Relaxed structures: amorphous SiO2/HfO2 with an oxide layer of 50% Mo and 50% V

Each slab has the added oxide between SiO2 below and HfO2 above. Learned potentials melted, quenched and relaxed it. DFT then relaxed only its middle, for up to 12 steps.

A slab (Hf24Mo4O118Si24V4), relaxed in r2SCAN:
174
Lattice="10.5 0 0 0 10.5 0 0 0 31" pbc="T T F"
O 3.967 4.629 5.434
O 3.258 1.998 5.67
O 1.226 3.705 5.726
O 4.621 7.228 5.767
Si 2.859 3.557 6.029
O 6.643 5.344 6.097
Si 5.016 5.669 6.181
O 6.356 9.007 6.432
O 9.648 1.973 6.498
O 9.304 4.615 6.477
O 8.404 7.239 6.535
O 3.869 9.921 6.486
Si 10.417 3.417 6.708
Si 4.815 8.59 6.701
O 8.76 9.915 6.659
Si 3.644 0.997 6.916
Si 8.084 5.656 6.862
Si 7.81 8.662 7.064
Si 8.967 0.831 7.447
O 5.014 1.647 7.505
O 2.965 3.715 7.641
O 4.716 5.544 7.759
O 7.546 1.38 8.005
O 2.458 1.23 8.059
O 0.539 3.223 8.227
O 4.599 8.04 8.231
O 2.336 6.853 8.415
O 8.011 5.58 8.491
Si 2.073 2.758 8.593
O 9.85 0.458 8.741
Si 6.07 1.26 8.652
Si 3.93 6.607 8.657
O 7.625 8.585 8.697
O 5.637 10.237 9.02
O 10.43 6.488 9.215
O 0.984 8.976 9.306
Si 1.235 7.385 9.502
Si 9.065 5.718 9.749
O 6.103 2.317 9.83
Si 6.63 9.239 9.802
Si 0.21 10.24 9.913
O 2.576 3.073 10.08
O 4.035 6.437 10.218
O 9.209 4.19 10.35
O 5.978 8.121 10.743
O 1.22 0.683 10.771
O 5.701 4.663 10.893
O 7.244 10.305 10.857
O 9.111 1.66 11.114
O 8.522 6.519 11.067
O 1.577 7.146 11.084
O 9.692 9.658 11.051
Si 5.908 3.097 11.196
Si 4.531 5.604 11.468
Si 8.588 0.198 11.608
Si 3.09 3.182 11.618
Si 8.831 3.18 11.557
O 4.562 2.506 11.87
O 3.304 4.728 12.021
O 7.267 3.093 12.078
Si 5.894 7.95 12.35
Si 1.555 0.939 12.364
O 1.99 2.492 12.529
O 5.084 6.577 12.62
Si 8.587 6.869 12.657
V 1.176 7.111 12.809
O 2.74 0.004 12.851
O 9.631 3.556 12.914
O 9.988 7.614 12.999
O 7.373 7.885 12.97
O 5.033 9.13 13.027
O 8.303 0.158 13.199
O 0.263 0.82 13.317
O 1.197 5.634 13.343
O 8.362 5.596 13.653
O 2.382 8.061 13.684
Si 9.445 0.675 14.221
Mo 3.637 9.372 14.227
Mo 8.784 3.998 14.581
O 8.932 2.09 14.879
O 4.61 0.516 14.957
O 9.811 10.074 15.371
O 2.183 10.214 15.426
O 4.157 8.438 15.532
O 7.259 4.083 15.59
O 9.902 4.609 15.717
V 0.803 10.397 16.317
O 9.88 7.294 16.419
Mo 4.666 1.175 16.628
O 0.428 1.581 16.616
O 3.292 2.104 16.877
O 6.113 2.271 16.998
V 6.76 3.89 17.387
Mo 9.844 6.043 17.54
O 5.42 4.763 17.619
V 9.57 1.587 17.821
O 8.565 2.874 17.771
O 8.139 5.248 17.781
O 0.978 5.371 17.83
O 4.708 10.38 17.811
O 8.601 0.22 17.933
O 1.025 9.801 17.857
O 9.627 6.773 19.217
O 10.432 1.55 19.329
O 6.656 3.717 19.502
O 3.153 6.253 19.601
O 3.029 1.011 19.678
O 6.429 1.01 19.676
O 3.107 3.744 19.689
O 3.009 9.019 19.749
O 6.481 8.991 19.706
Hf 1.516 4.998 19.843
O 6.497 6.239 19.75
O 10.059 4.168 19.859
O 9.972 9.375 19.914
Hf 8.062 10.248 19.914
Hf 4.799 5.111 19.967
Hf 8.216 5.133 20.037
Hf 1.371 10.293 19.954
Hf 4.729 10.321 19.984
O 1.141 6.564 21.1
O 8.416 1.33 21.179
Hf 3.034 2.368 21.195
Hf 6.536 2.391 21.156
Hf 10.091 2.567 21.189
Hf 3.014 7.637 21.174
Hf 6.487 7.655 21.23
Hf 9.993 7.826 21.202
O 1.214 1.279 21.423
O 8.361 6.558 21.448
O 4.774 1.276 21.486
O 4.744 6.502 21.487
O 1.366 3.822 21.625
O 4.894 3.817 21.572
O 8.202 3.815 21.642
O 4.771 9.034 21.646
O 1.301 9.036 21.661
O 8.184 9.066 21.668
O 3.034 2.661 23.32
O 6.531 2.663 23.318
O 10.029 2.66 23.315
O 3.033 7.911 23.318
O 6.527 7.911 23.32
O 10.032 7.91 23.315
O 3.035 5.188 23.511
O 6.528 5.189 23.512
O 10.033 5.186 23.51
O 3.034 10.437 23.511
O 6.53 10.439 23.51
O 10.032 10.438 23.51
Hf 1.284 4.072 23.798
Hf 4.781 4.071 23.802
Hf 8.281 4.072 23.8
Hf 1.282 9.323 23.797
Hf 4.782 9.321 23.801
Hf 8.281 9.323 23.799
Hf 3.034 1.407 24.902
Hf 6.532 1.408 24.902
Hf 10.033 1.41 24.9
Hf 3.034 6.657 24.902
Hf 6.531 6.657 24.904
Hf 10.033 6.658 24.899
O 1.284 0.262 25.323
O 4.783 0.259 25.329
O 8.281 0.26 25.326
O 1.278 2.703 25.272
O 4.786 2.702 25.278
O 8.284 2.702 25.275
O 1.285 5.51 25.325
O 4.78 5.507 25.333
O 8.281 5.508 25.326
O 8.284 7.949 25.27
O 1.279 7.952 25.268
O 4.782 7.95 25.276

A slab (Hf24Mo4O118Si24V4), relaxed in r2SCAN:
174
Lattice="10.5 0 0 0 10.5 0 0 0 30" pbc="T T F"
O 4.016 4.548 5.127
O 1.372 5.433 5.246
O 9.2 5.596 5.199
O 5.059 8.904 5.207
O 6.581 5.103 5.333
O 3.246 7.139 5.306
O 7.426 7.683 5.372
O 7.062 10.428 5.445
O 5.934 2.507 5.49
O 8.515 2.015 5.594
O 2.529 9.743 5.585
Si 2.9 5.617 5.714
O 0.161 3.307 5.766
Si 5.436 4.038 5.798
Si 7.759 6.128 5.781
O 0.315 0.647 5.896
Si 0.003 4.905 5.92
Si 3.629 8.592 5.878
Si 6.535 8.962 5.874
Si 7.073 1.446 6.024
Si 9.963 1.967 6.296
Si 1.467 10.311 6.67
O 2.956 5.472 7.339
O 5.168 4.098 7.413
O 7.894 6.068 7.392
O 0.84 8.974 7.388
O 10.377 5.223 7.519
O 3.792 8.636 7.514
O 6.391 8.9 7.513
O 7.075 1.338 7.643
O 2.117 0.875 7.743
O 9.82 1.981 7.916
O 5.305 6.587 7.873
Si 4.356 5.309 8.138
O 4.625 1.343 8.222
Si 5.158 8.145 8.255
Si 9.157 5.873 8.371
Si 0.058 8.707 8.78
Si 3.146 1.283 8.932
Si 6.109 1.512 8.91
O 9.696 7.334 8.879
O 9.599 10.007 8.902
Si 9.776 1.074 9.235
O 8.634 4.84 9.528
O 6.488 2.952 9.573
O 2.887 2.728 9.671
O 4.036 5.291 9.698
O 5.069 8.254 9.841
O 6.21 0.31 10.007
O 1.156 8.732 9.96
O 3.077 0.12 10.068
O 0.576 1.379 10.157
O 8.574 1.468 10.215
Si 7.428 4.063 10.325
O 6.388 5.187 10.776
Si 2.151 9.577 10.905
Si 2.661 3.463 11.126
Si 4.827 5.243 11.13
O 1.676 4.782 11.172
O 8.09 9.147 11.158
Si 4.66 8.159 11.412
Si 6.787 10.152 11.37
O 8.04 3.416 11.69
O 3.13 8.568 11.659
Si 0.794 1.332 11.784
Si 8.445 1.866 11.801
O 4.081 3.95 11.774
O 10.256 7.038 11.802
O 4.693 6.635 11.938
O 1.961 2.384 12.127
O 5.66 9.24 12.103
O 1.295 10.324 12.07
V 8.782 7.896 12.213
O 7.299 0.854 12.351
V 0.739 5.643 12.439
O 9.877 1.612 12.513
O 7.644 6.822 12.566
O 10.223 4.61 13.051
O 6.109 4.268 13.626
O 1.666 6.215 13.792
O 8.943 8.563 13.823
O 8.106 2.657 14.697
V 7.167 4.138 14.791
O 6.149 7.717 14.805
O 8.2 5.656 14.942
Mo 7.795 7.438 14.895
O 0.526 2.203 15.454
O 2.774 4.143 15.746
Hf 1.897 5.903 15.762
Hf 9.243 1.707 16.047
O 1.546 9.374 16.013
O 4.211 9.687 16.019
O 9.435 10.33 15.977
O 6.336 4.145 16.293
O 3.441 6.8 16.524
O 8.28 8.04 16.464
O 0.317 7.036 16.652
Hf 1.736 2.905 16.77
O 0.545 4.635 16.975
Mo 2.902 9.832 17.043
Hf 10.204 8.949 17.154
O 2.94 1.203 17.385
O 7.848 1.949 17.566
O 8.586 5.073 17.867
O 0.024 1.979 18.041
Hf 6.826 3.723 18.194
Mo 10.148 5.83 18.188
O 6.158 9.801 18.302
Hf 3.823 6.598 18.434
O 3.513 8.745 18.521
O 1.12 9.549 18.508
O 4.95 4.682 18.613
O 1.9 6.108 18.703
O 8.85 10.202 18.737
V 7.14 0.573 18.785
O 5.775 1.993 18.754
O 2.339 3.403 18.769
O 9.598 7.579 18.781
Hf 3.857 2.162 19.264
O 5.607 7.049 19.54
Mo 10.197 1.763 19.793
O 10.458 5.147 19.8
O 3.211 0.59 20.144
O 8.565 2.152 20.066
O 7.092 4.331 20.073
Hf 5.698 8.938 20.227
Hf 1.988 4.683 20.292
Hf 2.159 9.406 20.303
O 6.879 0.293 20.419
Hf 9.307 8.999 20.35
O 3.516 5.894 20.544
O 0.171 0.221 20.617
Hf 5.434 5.183 20.6
O 0.655 2.908 20.799
O 3.98 3.331 20.865
O 0.54 8.198 20.924
O 7.502 8.257 20.891
O 3.876 8.501 20.959
O 2.17 4.274 22.521
O 5.672 4.275 22.521
O 9.171 4.274 22.52
O 2.169 9.526 22.533
O 5.672 9.525 22.531
O 9.169 9.526 22.536
O 2.171 1.745 22.72
O 5.668 1.746 22.721
O 9.169 1.747 22.722
O 2.17 7 22.725
O 5.669 6.999 22.724
O 9.17 6.999 22.726
Hf 0.42 2.86 23.002
Hf 3.919 2.859 23.005
Hf 7.418 2.861 23.003
Hf 0.42 8.114 23.018
Hf 3.921 8.112 23.015
Hf 7.42 8.113 23.016
Hf 2.17 0.277 24.115
Hf 5.669 0.275 24.114
Hf 9.168 0.279 24.116
Hf 2.169 5.522 24.107
Hf 5.669 5.522 24.107
Hf 9.169 5.521 24.107
O 0.42 1.422 24.532
O 3.918 1.42 24.535
O 7.417 1.422 24.533
O 0.419 4.226 24.477
O 3.921 4.226 24.478
O 7.422 4.227 24.477
O 0.42 6.666 24.536
O 3.918 6.666 24.537
O 7.417 6.667 24.536
O 0.421 9.48 24.492
O 3.924 9.478 24.489
O 7.418 9.48 24.492

A slab (Hf24Mo4O118Si24V4), relaxed in r2SCAN:
174
Lattice="10.5 0 0 0 10.5 0 0 0 31" pbc="T T F"
O 4.233 2.712 5.523
O 6.726 3.791 5.453
O 1.91 1.123 5.913
O 9.252 4.657 5.949
Si 5.255 3.833 6.138
O 4.84 5.424 6.117
O 0.233 6.815 6.266
O 0.331 9.541 6.288
Si 3.357 1.663 6.439
Si 7.985 3.82 6.481
O 4.16 0.255 6.667
O 8.543 8.26 6.742
O 8.288 2.269 6.8
Si 10.364 5.351 6.905
Si 10.164 8.204 6.901
Si 1.011 0.326 7.014
O 1.026 4.237 7.048
O 6.202 9.382 7.141
O 4.175 7.852 7.273
Si 4.406 6.244 7.483
Si 4.647 9.438 7.52
O 10.489 1.35 7.72
O 2.946 2.609 7.721
O 5.408 3.419 7.735
Si 7.622 9.087 7.795
O 7.623 4.59 7.872
O 3.037 5.492 7.874
Si 8.918 1.454 8.038
Si 2.288 4.052 8.049
O 8.337 10.475 8.132
O 1.908 10.267 8.238
O 9.9 5.67 8.437
O 10.433 8.205 8.516
Si 6.268 4.406 8.725
O 5.475 5.844 8.691
O 4.267 9.809 9.061
O 7.386 8.302 9.18
O 8.599 2.178 9.435
Si 10.288 6.881 9.443
O 1.962 3.983 9.609
Si 2.783 10.203 9.613
O 1.226 6.563 10.055
O 6.587 3.736 10.154
O 2.888 1.036 10.557
Si 1.875 5.22 10.62
O 9.182 7.025 10.594
O 2.174 9.065 10.599
Si 7.637 2.586 10.685
Si 7.863 7.957 10.678
O 6.785 1.27 11.137
O 3.291 5.654 11.277
O 6.728 7.186 11.525
O 8.237 9.329 11.472
O 0.917 4.65 11.777
O 8.526 3.235 11.894
O 5.412 9.366 12.043
Si 3.066 1.204 12.186
Si 1.828 9.003 12.187
Si 5.974 0.406 12.27
O 0.223 9.026 12.449
O 4.641 1.288 12.573
O 2.345 2.551 12.727
Si 5.863 7.904 12.704
Si 3.237 6.283 12.783
O 2.293 7.602 12.834
O 9.718 1.059 12.885
O 2.435 10.354 12.855
Mo 9.213 9.95 12.982
Si 1.522 3.904 13.074
O 4.701 6.846 13.142
Si 9.037 3.555 13.403
O 7.074 0.254 13.475
O 2.601 5.034 13.69
O 0.125 3.545 13.82
O 8.394 5.013 13.932
O 6.719 8.198 14.033
O 8.177 2.782 14.566
O 9.009 9.487 14.63
O 5.686 4.465 15.145
Mo 6.743 9.773 15.227
O 5.108 10.084 15.254
Mo 7.455 4.356 15.459
O 0.464 6.164 15.581
O 7.458 0.643 16.088
O 3.842 2.645 16.195
V 4.285 4.142 16.378
O 7.85 5.907 16.412
O 2.78 5.138 16.633
O 6.963 8.492 16.728
O 7.605 3.337 16.892
O 2.907 9.924 16.94
Mo 1.163 5.847 17.068
V 7.743 7.243 17.577
O 5.066 4.291 17.84
O 0.061 4.665 17.801
O 1.41 7.572 17.794
Hf 7.747 1.502 17.946
O 9.275 7.707 17.933
O 4.165 7.795 17.968
O 9.382 0.474 18.133
V 2.877 8.889 18.115
O 6.312 0.299 18.45
O 6.905 6.774 19.064
O 1.507 9.471 19.438
O 6.502 2.581 19.534
O 3.889 2.355 19.633
O 9.044 2.566 19.556
O 1.424 5.824 19.632
O 4.039 9.571 19.626
O 1.064 2.459 19.719
Hf 0.206 7.66 19.654
Hf 10.255 0.81 19.854
Hf 4.988 4.031 19.928
O 4.273 5.907 19.864
Hf 5.131 7.74 19.944
Hf 5.177 0.811 19.988
Hf 10.37 4.247 20.008
O 9.397 6.127 19.99
O 9.583 9.288 20.192
O 6.848 9.278 20.501
Hf 2.441 2.381 21.195
Hf 7.706 2.535 21.214
Hf 2.63 5.928 21.23
Hf 2.509 9.532 21.245
Hf 7.77 6.02 21.256
O 3.576 7.783 21.334
O 8.785 0.74 21.359
O 3.58 4.097 21.43
V 8.236 9.384 21.394
O 3.587 0.698 21.505
O 8.873 4.219 21.465
O 6.345 4.315 21.476
O 1.055 7.71 21.536
O 1.049 0.641 21.615
O 6.107 7.188 21.613
O 6.2 1.087 21.663
O 1.072 4.233 21.652
O 8.633 7.792 21.871
O 2.191 2.479 23.303
O 7.441 2.481 23.302
O 2.189 5.969 23.304
O 7.44 5.971 23.304
O 2.187 9.47 23.3
O 7.437 9.475 23.299
O 4.914 2.472 23.503
O 10.162 2.473 23.497
O 4.911 5.969 23.503
O 10.161 5.972 23.5
O 4.909 9.467 23.497
O 10.16 9.473 23.491
Hf 0.775 0.723 23.782
Hf 6.023 0.719 23.784
Hf 0.778 4.222 23.787
Hf 6.028 4.221 23.79
Hf 0.774 7.722 23.783
Hf 6.023 7.719 23.786
Hf 3.439 2.469 24.89
Hf 8.689 2.471 24.886
Hf 3.438 5.967 24.892
Hf 8.689 5.972 24.889
Hf 3.436 9.465 24.887
Hf 8.688 9.472 24.882
O 2.141 0.723 25.256
O 4.581 0.714 25.309
O 7.392 0.725 25.256
O 9.833 0.719 25.307
O 2.144 4.222 25.265
O 4.587 4.217 25.316
O 7.395 4.225 25.266
O 9.837 4.22 25.31
O 2.141 7.719 25.259
O 4.582 7.719 25.314
O 7.393 7.726 25.257
O 9.834 7.725 25.308

A slab (Hf24Mo4O118Si24V4), relaxed in r2SCAN:
174
Lattice="10.5 0 0 0 10.5 0 0 0 31" pbc="T T F"
O 2.177 1.953 5.305
O 4.917 3.121 5.567
O 10.025 1.533 5.723
O 7.594 2.522 5.819
O 1.139 9.95 5.825
O 7.888 10.375 5.952
Si 1.027 1.058 6.083
Si 3.613 2.255 6.078
O 4.228 0.771 6.252
O 7.317 7.693 6.349
Si 8.544 1.323 6.368
Si 6.32 3.353 6.404
O 6.665 4.953 6.412
O 0.892 7.412 6.564
O 9.104 5.886 6.685
O 3.289 8.769 6.703
O 0.946 4.78 6.906
Si 1.653 8.799 6.872
Si 7.544 6.204 6.992
Si 7.343 9.203 6.952
Si 0.102 6.146 7.214
Si 4.272 9.977 7.222
O 5.803 9.532 7.344
O 3.107 3.1 7.378
O 1.308 1.248 7.689
O 6.145 2.661 7.883
Si 2.081 4.221 7.913
O 8.712 1.345 8.012
O 8.376 9.32 8.232
O 3.034 5.487 8.269
O 1.35 9.315 8.414
O 3.615 0.023 8.607
O 7.179 6.339 8.571
Si 2.012 0.276 8.8
O 10.498 6.438 8.793
Si 8.544 0.18 9.136
O 1.206 3.628 9.174
Si 5.58 3.141 9.33
O 5.066 4.67 9.467
O 7.07 0.429 9.776
Si 3.694 5.445 9.788
O 4.453 2.144 9.898
Si 7.373 7.019 10.082
O 6.875 3.144 10.246
O 6.482 8.371 10.153
O 9.6 10.445 10.34
O 2.237 0.714 10.366
Si 10.411 6.721 10.358
O 3.781 6.9 10.505
O 8.921 7.333 10.506
Si 1.244 4.081 10.741
Si 3.82 0.995 10.837
O 2.805 4.533 10.817
Si 6.45 9.852 10.818
O 1.074 7.725 10.898
O 0.173 5.272 11.042
O 4.887 10.245 11.068
O 6.885 6.152 11.37
O 8.724 2.891 11.73
O 0.847 2.939 11.819
Si 7.124 2.911 11.794
V 2.606 7.463 11.794
Si 9.226 10.155 11.925
O 7.617 9.836 12.002
O 3.697 1.651 12.338
O 6.335 1.633 12.391
Si 10.002 2.503 12.611
O 9.891 0.897 12.744
O 2.337 6.234 12.726
O 9.962 8.95 12.742
O 6.557 4.063 12.761
Si 7.069 5.582 12.871
O 3.075 8.729 12.913
O 8.592 5.522 13.427
Mo 4.941 1.585 13.743
O 6.138 6.287 13.995
O 9.786 3.177 14.06
V 10.164 9.233 14.497
O 4.733 3.013 14.565
Si 9.29 4.632 14.611
O 3.955 0.39 14.66
O 6.497 0.781 14.745
O 0.232 5.359 14.904
Hf 3.263 9.024 14.915
O 9.017 10.296 15.079
O 2.214 7.249 15.22
O 9.901 7.783 15.175
O 1.238 9.778 15.251
O 5.061 8.279 15.415
V 5.73 6.734 15.659
O 8.32 4.489 15.89
Mo 7.504 0.592 16.224
Mo 0.966 6.438 16.207
O 4.601 5.767 16.433
O 7.064 6.771 16.708
O 8.947 1.649 16.915
O 7.34 9.601 16.97
O 2.13 5.397 17.095
O 3.231 9.387 17.075
O 6.397 1.587 17.301
O 0.71 7.935 17.302
O 1.922 1.523 17.437
O 10.117 5.544 17.388
Hf 1.287 9.845 17.384
Hf 8.029 5.292 17.746
O 4.149 3.32 18.14
Hf 3.852 5.423 18.394
O 10.386 0.379 18.466
V 9.385 2.04 18.593
O 8.027 3.313 18.606
O 0.078 3.171 18.733
O 6.033 4.898 18.676
Hf 6 2.814 18.802
Mo 2.662 2.193 18.867
O 4.756 7.243 18.881
Hf 4.08 9.24 18.974
O 3.945 0.991 19.072
Hf 0.605 5.224 19.172
O 5.913 9.793 19.167
O 9.007 6.264 19.319
O 2.12 6.582 19.258
O 2.334 4.065 19.384
O 1.927 9.471 19.375
O 8.999 9.291 20.046
O 8.956 1.397 20.254
O 1.759 1.606 20.377
Hf 0.274 10.227 20.4
Hf 7.283 10.314 20.425
O 6.054 1.758 20.454
Hf 5.584 6.99 20.851
O 3.921 8.501 20.941
Hf 2.215 7.435 21.039
Hf 8.915 7.37 20.956
O 0.341 5.696 21.113
O 3.881 5.824 21.119
O 7.261 5.853 21.202
O 0.408 8.342 21.244
O 7.052 8.401 21.193
O 3.83 3.24 21.975
O 0.316 3.132 22.117
O 7.356 3.163 22.165
O 0.248 0.572 22.254
O 7.367 0.581 22.299
O 3.811 0.786 22.355
Hf 2.151 2.185 22.492
Hf 5.523 2.183 22.482
Hf 9.071 2.223 22.556
O 2.06 6.607 22.9
O 5.562 6.606 22.894
O 9.074 6.603 22.899
Hf 0.331 5.069 23.098
Hf 3.831 5.073 23.097
Hf 7.336 5.07 23.096
O 2.08 4.084 23.595
O 5.582 4.086 23.594
O 9.08 4.08 23.604
O 2.065 9.177 23.576
O 5.57 9.179 23.565
O 9.065 9.173 23.579
Hf 0.31 10.276 24.124
Hf 3.812 10.278 24.114
Hf 7.313 10.278 24.125
O 2.07 1.114 24.279
O 5.569 1.114 24.281
O 9.071 1.11 24.297
Hf 2.067 7.509 24.705
Hf 5.568 7.514 24.7
Hf 9.071 7.506 24.707
O 0.322 6.255 24.844
O 3.821 6.259 24.837
O 7.321 6.261 24.835
O 0.317 8.696 25.425
O 3.823 8.7 25.417
O 7.31 8.699 25.425

A slab (Hf24Mo4O118Si24V4), relaxed in r2SCAN:
174
Lattice="10.5 0 0 0 10.5 0 0 0 30" pbc="T T F"
O 7.251 0.693 5.131
O 4.544 0.043 5.214
O 0.292 7.362 5.162
O 9.718 9.804 5.247
O 1.915 9.595 5.286
O 3.735 7.748 5.356
O 5.562 2.706 5.604
O 0.119 4.393 5.579
Si 0.486 8.895 5.731
Si 3.477 9.357 5.737
Si 5.759 1.071 5.768
Si 8.717 0.44 5.862
O 9.642 1.796 5.861
O 4.323 5.068 5.861
Si 0.344 5.976 6.058
Si 3.5 6.407 6.318
Si 5.507 4.121 6.476
O 1.92 6.02 6.535
Si 10.071 3.192 6.573
O 6.832 5.11 6.608
O 9.479 6.137 6.987
O 8.721 3.647 7.338
O 8.28 10.356 7.334
O 5.866 0.78 7.364
O 0.529 8.757 7.365
O 3.595 9.379 7.365
Si 8.234 5.179 7.475
O 4.152 6.838 7.745
O 0.654 3.058 7.789
O 6.113 8.684 7.75
O 5.189 3.599 7.984
Si 6.819 10.139 8.017
Si 4.563 8.34 8.169
O 0.574 0.648 8.361
Si 0.458 9.596 8.737
Si 0.328 2.073 9.031
O 7.947 5.64 8.995
O 9.272 2.011 9.49
Si 4.88 3.46 9.562
O 4.301 8.864 9.645
O 9.644 9.161 9.564
O 6.922 10.047 9.647
O 1.661 9.412 9.838
O 3.46 4.137 9.975
O 4.969 1.925 10.123
O 1.196 2.438 10.345
O 5.955 4.251 10.522
Si 8.577 5.634 10.497
O 3.712 6.633 10.68
O 9.66 6.807 10.664
O 9.018 4.139 10.846
Si 8.793 2.538 10.946
Si 4.15 8.119 11.048
Si 9.564 8.393 10.995
Si 6.716 9.356 11.126
O 7.314 2.035 11.229
Si 3.233 5.19 11.193
Si 5.794 1.557 11.49
O 7.388 6.093 11.531
O 5.696 8.118 11.545
Si 1.665 9.568 11.464
O 8.159 8.862 11.647
O 1.72 5.31 11.675
O 5.951 0.021 11.933
Si 0.918 2.017 11.909
O 0.304 8.822 11.947
O 3.041 8.857 11.97
O 1.659 0.58 12.068
O 9.794 1.878 12.052
Mo 6.182 4.948 12.284
O 4.282 4.855 12.425
O 4.95 2.148 12.751
O 1.404 3.157 12.957
O 7.046 3.733 13.015
Si 0.957 4.802 13.047
O 9.971 5.088 13.291
O 6.145 5.874 14.011
O 1.899 5.583 14.256
V 4.518 2.094 14.488
O 3.923 7.481 14.556
O 8.14 -0.001 14.81
O 0.525 1.23 14.757
O 0.848 8.054 14.795
O 3.092 3.087 14.957
O 3.929 0.582 15.076
Mo 5.57 7.05 15.192
O 6.759 8.309 15.213
V 9.28 1.09 15.319
Mo 2.119 7.085 15.274
O 5.712 2.567 15.41
O 8.76 2.705 15.39
V 1.613 2.36 15.567
O 0.602 3.585 16.136
O 8.397 5.298 16.229
O 2.853 8.944 16.322
V 3.812 10.214 16.717
O 5.393 6.383 16.774
Hf 7.651 9.482 16.825
O 5.394 9.744 16.786
O 9.267 0.61 16.937
O 2.171 1.47 16.908
Mo 9.227 3.989 16.867
O 1.898 6.481 16.914
O 9.011 8.159 17.035
O 8.148 3.042 17.927
O 10.038 4.992 18.282
O 6.925 8.125 18.405
O 3.51 0.098 18.498
O 7.459 0.112 18.563
Hf 8.844 6.926 18.607
O 0.22 2.524 18.747
O 3.809 7.916 18.69
O 3.818 5.342 18.822
O 7.234 5.57 18.806
O 0.309 7.456 18.944
O 0.232 10.451 18.906
Hf 1.835 1.245 19.01
Hf 2.192 6.726 19.034
Hf 5.474 6.698 19.022
Hf 9.074 1.278 19.058
O 5.624 3.014 19.875
O 2.36 2.844 20.038
Hf 0.101 4.077 20.186
Hf 7.245 4.119 20.222
O 8.805 8.148 20.225
Hf 3.83 9.35 20.232
Hf 7.089 9.4 20.208
Hf 3.976 3.98 20.26
Hf 0.211 9.018 20.3
O 8.845 2.838 20.395
O 1.768 5.366 20.545
O 2.097 8.145 20.513
O 5.51 8.077 20.52
O 5.453 0.093 20.705
O 8.93 0.129 20.73
O 2.076 0.16 20.711
O 5.539 5.435 20.743
O 9.091 5.381 20.672
O 0.241 4.231 22.346
O 3.74 4.229 22.343
O 7.238 4.232 22.346
O 0.242 9.482 22.343
O 3.739 9.478 22.344
O 7.238 9.481 22.341
O 0.241 1.508 22.538
O 3.74 1.505 22.539
O 7.239 1.508 22.538
O 0.239 6.757 22.537
O 3.74 6.754 22.538
O 7.239 6.756 22.538
Hf 1.989 0.391 22.829
Hf 5.489 0.391 22.829
Hf 8.99 0.394 22.825
Hf 1.988 5.64 22.827
Hf 5.489 5.64 22.829
Hf 8.989 5.642 22.829
Hf 0.241 2.977 23.929
Hf 3.74 2.976 23.927
Hf 7.24 2.976 23.929
Hf 0.241 8.227 23.925
Hf 3.74 8.224 23.928
Hf 7.24 8.227 23.925
O 1.99 4.268 24.3
O 5.487 4.267 24.301
O 8.989 4.27 24.302
O 1.989 9.517 24.301
O 5.49 9.518 24.3
O 8.989 9.52 24.295
O 1.99 1.827 24.356
O 5.49 1.827 24.355
O 8.99 1.829 24.353
O 1.989 7.076 24.352
O 5.49 7.077 24.354
O 8.99 7.08 24.353
